Relaxed structures: Fm-3m Ag(111) on Fdd2 Au2O3(010)

11 cells of Ag(111) on 4 of Au2O3(010), with [2-31] along [001]; the film is strained by +3.8% and −1.6% in the plane and −0.7% along its normal. The learned potential PET-MAD placed the film on the substrate, for up to three pairs of terminations. DFT then relaxed up to 6 Å on each side of the interface, with the rest of the substrate held and the rest of the film rigid, and the same atoms of each slab alone.

The strained slab of Fm-3m Ag(111) alone (Ag55), relaxed in r2SCAN+rVV10:
55
Lattice="-7.6936 0 0 0 -10.5419 0 0 0 22.4" pbc="T T F"
Ag -4.423 -9.72 6.579
Ag -7.22 -8.762 6.578
Ag -2.324 -7.804 6.578
Ag -5.122 -6.844 6.578
Ag -0.227 -5.887 6.577
Ag -3.024 -4.928 6.578
Ag -5.821 -3.97 6.579
Ag -0.925 -3.012 6.578
Ag -3.723 -2.053 6.578
Ag -6.521 -1.094 6.578
Ag -1.625 -0.137 6.577
Ag -6.104 -9.996 8.89
Ag -1.208 -9.037 8.889
Ag -4.006 -8.078 8.89
Ag -6.804 -7.12 8.889
Ag -1.907 -6.162 8.889
Ag -4.705 -5.204 8.89
Ag -7.503 -4.246 8.89
Ag -2.607 -3.287 8.889
Ag -5.405 -2.329 8.889
Ag -0.509 -1.37 8.889
Ag -3.306 -0.412 8.89
Ag -0.098 -10.277 11.206
Ag -2.896 -9.319 11.206
Ag -5.694 -8.361 11.206
Ag -0.798 -7.402 11.206
Ag -3.595 -6.444 11.206
Ag -6.393 -5.486 11.206
Ag -1.497 -4.527 11.206
Ag -4.295 -3.569 11.206
Ag -7.093 -2.61 11.206
Ag -2.197 -1.652 11.206
Ag -4.994 -0.694 11.206
Ag -4.573 -9.592 13.522
Ag -7.37 -8.634 13.522
Ag -2.474 -7.675 13.522
Ag -5.272 -6.717 13.522
Ag -0.376 -5.759 13.522
Ag -3.174 -4.8 13.522
Ag -5.971 -3.842 13.522
Ag -1.075 -2.884 13.522
Ag -3.873 -1.925 13.522
Ag -6.671 -0.967 13.522
Ag -1.775 -0.008 13.522
Ag -6.249 -9.865 15.855
Ag -1.353 -8.906 15.855
Ag -4.15 -7.948 15.855
Ag -6.948 -6.99 15.855
Ag -2.052 -6.032 15.855
Ag -4.85 -5.073 15.855
Ag -7.647 -4.115 15.855
Ag -2.752 -3.156 15.855
Ag -5.549 -2.198 15.855
Ag -0.653 -1.24 15.855
Ag -3.451 -0.281 15.855
